Relaxed point defects in Sm4PtPdCd2O12 (P-1)

Each is one defect in a periodic cell, named by the atoms that it adds and removes. Nearby atoms may have rearranged, and its site needn't be the most stable one. Unless it was free, the lattice is the bulk crystal's, which may come from another functional.

Cd in place of one O atom (Cd9O47Pd4Pt4Sm16, charge -2), loosely relaxed in r2SCAN:
80
Lattice="10.9779 -0.0001 0.0005 5.4706 -5.9108 -7.9336 5.4623 5.936 -7.934" pbc="T T T"
Sm 13.757 0.142 -14.154
O 9.985 -0.41 -14.045
O 15.929 -0.349 -13.94
Sm 18.852 0.35 -13.778
O 17.627 1.876 -12.262
O 18.157 -1.236 -12.239
O 12.977 -0.045 -12.105
Cd 10.874 0.053 -12.037
Pd 13.546 -2.757 -11.934
Pd 8.352 2.897 -11.944
Pd 19.107 -2.948 -11.848
Cd 16.347 0.029 -11.733
O 9.818 -1.872 -11.5
Cd 13.207 2.093 -11.549
O 15.314 -1.899 -11.441
O 9.167 1.183 -11.316
O 14.939 1.224 -10.671
Sm 16.208 -3.494 -10.093
O 7.782 3.275 -10.061
Sm 10.818 -3.381 -10.024
O 7.474 -2.703 -9.962
O 12.923 -2.609 -10.014
Sm 16.483 2.638 -9.948
O 12.599 3.369 -9.949
Sm 8.334 -0.509 -9.825
Sm 13.746 -0.476 -9.76
O 11.583 0.4 -9.778
O 17.287 0.396 -9.672
Sm 10.552 2.538 -9.712
O 14.852 -4.86 -8.671
O 9.368 -4.857 -8.593
O 15.38 4.215 -8.634
O 10.002 -1.761 -8.544
O 9.826 4.362 -8.52
O 15.624 -1.833 -8.384
O 9.213 1.047 -8.285
O 14.536 0.925 -8.055
Cd 13.592 2.935 -8.071
Cd 13.708 -3.092 -7.992
Cd 8.157 -3.061 -7.899
Pt 10.89 -0.047 -7.911
Pt 16.399 0.031 -7.901
Cd 8.063 2.99 -7.905
Pt 10.981 5.921 -7.943
Pt 16.34 5.865 -7.902
O 12.553 -1.145 -7.454
O 7.138 -0.923 -7.466
O 6.232 1.788 -7.369
O 11.988 -4.301 -7.295
O 11.715 1.709 -7.303
O 12.501 4.752 -7.322
O 6.789 4.637 -7.197
O 6.387 -4.402 -7.099
Sm 5.522 -2.436 -6.103
O 10.236 -0.447 -6.056
O 4.648 -0.321 -6.065
O 9.344 -3.814 -6.042
Sm 13.48 0.46 -6.005
O 14.437 -3.443 -5.879
Sm 11.208 -2.615 -5.861
O 14.087 2.72 -5.852
O 8.86 2.94 -5.874
Sm 5.288 3.277 -5.896
Sm 8.209 0.694 -5.84
Sm 11.104 3.371 -5.781
Pd 8.336 -2.234 -5.361
O 13.037 -1.252 -4.47
O 7.33 -0.79 -4.421
O 6.406 2.069 -4.382
O 12.014 1.859 -4.259
Cd 5.429 0.012 -4
Cd 11.109 -0.181 -3.892
O 4.662 -2.145 -3.726
O 10.096 -2.046 -3.606
O 9.351 1.023 -3.603
O 3.656 1.249 -3.565
Sm 8.36 -0.546 -2.267
Sm 2.927 -0.397 -2.156
O 6.203 0.334 -1.873
O 11.837 0.264 -1.714

Cd in place of one O atom (Cd9O47Pd4Pt4Sm16, charge -1, atomic moments summing to 0.9 μB), loosely relaxed in r2SCAN:
80
Lattice="10.9779 -0.0001 0.0005 5.4706 -5.9108 -7.9336 5.4623 5.936 -7.934" pbc="T T T"
Sm 13.749 0.162 -14.184
O 10.008 -0.389 -14.036
O 15.914 -0.369 -13.944
Sm 18.863 0.356 -13.775
O 17.6 1.895 -12.253
O 18.169 -1.226 -12.226
O 13.008 -0.389 -12.128
Cd 10.909 0.046 -12.024
Pd 13.651 -2.817 -11.895
Pd 8.328 2.911 -11.945
Pd 19.12 -2.944 -11.845
Cd 16.33 0.039 -11.757
Cd 13.115 1.959 -11.559
O 9.829 -1.876 -11.524
O 15.371 -1.923 -11.385
O 9.178 1.193 -11.346
O 14.893 1.219 -10.7
O 7.767 3.278 -10.06
Sm 16.291 -3.479 -10.003
Sm 10.799 -3.376 -10.019
O 12.934 -2.624 -10.023
Sm 16.461 2.653 -9.972
O 12.601 3.355 -9.98
O 7.534 -2.711 -9.943
Sm 8.32 -0.491 -9.849
O 11.631 0.426 -9.791
Sm 13.795 -0.499 -9.712
O 17.26 0.4 -9.685
Sm 10.539 2.558 -9.737
O 14.858 -4.871 -8.666
O 9.334 -4.862 -8.566
O 10.009 -1.74 -8.563
O 15.382 4.183 -8.592
O 9.82 4.369 -8.533
O 15.611 -1.826 -8.366
O 9.221 1.058 -8.31
Cd 13.566 2.917 -8.091
Cd 13.69 -3.123 -8.006
O 14.574 0.94 -8.041
Cd 8.201 -3.02 -7.853
Pt 10.899 -0.034 -7.926
Pt 16.414 0.029 -7.895
Cd 8.083 3.009 -7.901
Pt 10.965 5.925 -7.942
Pt 16.34 5.853 -7.908
O 12.561 -1.135 -7.466
O 7.152 -0.94 -7.489
O 6.276 1.768 -7.351
O 12.517 4.781 -7.353
O 11.962 -4.294 -7.288
O 11.736 1.697 -7.289
O 6.792 4.627 -7.199
O 6.382 -4.387 -7.147
Sm 5.488 -2.459 -6.1
O 10.201 -0.442 -6.08
O 4.684 -0.314 -6.052
O 9.352 -3.813 -5.982
Sm 13.506 0.453 -5.999
O 14.397 -3.419 -5.888
Sm 11.226 -2.59 -5.866
Sm 8.136 0.676 -5.923
O 14.058 2.732 -5.856
O 8.906 2.898 -5.855
Sm 5.261 3.285 -5.926
Sm 11.15 3.37 -5.786
Pd 8.319 -2.274 -5.273
O 12.983 -1.245 -4.466
O 7.374 -0.761 -4.399
O 6.466 2.108 -4.407
O 12.017 1.867 -4.237
Cd 5.46 0.02 -3.993
Cd 11.022 -0.091 -3.944
O 4.63 -2.114 -3.732
O 10.049 -1.947 -3.569
O 9.242 1.189 -3.577
O 3.681 1.262 -3.573
Sm 8.345 -0.566 -2.238
Sm 2.906 -0.389 -2.173
O 6.188 0.347 -1.869
O 11.791 0.232 -1.753
